Relaxed point defects in HfSe2Hg2 (P-3m1)

Each is one defect in a periodic cell, named by the atoms that it adds and removes. Nearby atoms may have rearranged, and its site needn't be the most stable one. Unless it was free, the lattice is the bulk crystal's, which may come from another functional.

One interstitial H atom (HHf7Hg14Se14), relaxed in r2SCAN+rVV10 with the lattice free:
36
Lattice="0.0145 -0.0012 11.4076 -9.2574 3.1819 -11.4198 1.8187 -9.5844 -11.4048" pbc="T T T"
Hg -4.568 -6.861 -18.387
Hg -7.092 -4.501 -16.229
Se -0.138 -8.471 -13.063
Se -5.684 -5.291 -13.058
Se -7.527 -2.11 -13.067
Hf 1.701 -9.529 -11.454
Hf -3.838 -6.349 -11.463
Hf -5.684 -3.166 -11.454
Hf -7.527 0.025 -11.484
Se -1.99 -7.413 -9.875
Se -7.537 -4.227 -9.86
Se -3.834 -4.217 -9.853
Se -5.682 -1.02 -9.88
Se -7.531 2.151 -9.888
H -5.396 -5.427 -7.037
Hg -1.787 -5.256 -7.033
Hg -7.625 -2.076 -6.98
Hg -3.602 -2.119 -6.957
Hg -5.035 0.39 -6.957
Hg -0.099 -8.363 -6.939
Hg -3.797 -4.109 -4.571
Hg -0.176 -4.247 -4.452
Hg -1.962 -7.274 -4.446
Hg -5.8 -1.166 -4.412
Hg -1.933 -0.889 -4.437
Hg -7.72 1.839 -4.403
Se -5.664 1.106 -1.664
Se -1.977 -5.28 -1.641
Se -3.821 -2.098 -1.649
Se -0.125 -2.084 -1.635
Hf -3.812 0.043 -0.077
Hf -0.123 -6.347 -0.049
Hf -1.977 -3.152 -0.044
Se -0.119 -4.214 1.535
Se -1.974 -1.011 1.534
Hg -0.313 -2.135 4.407
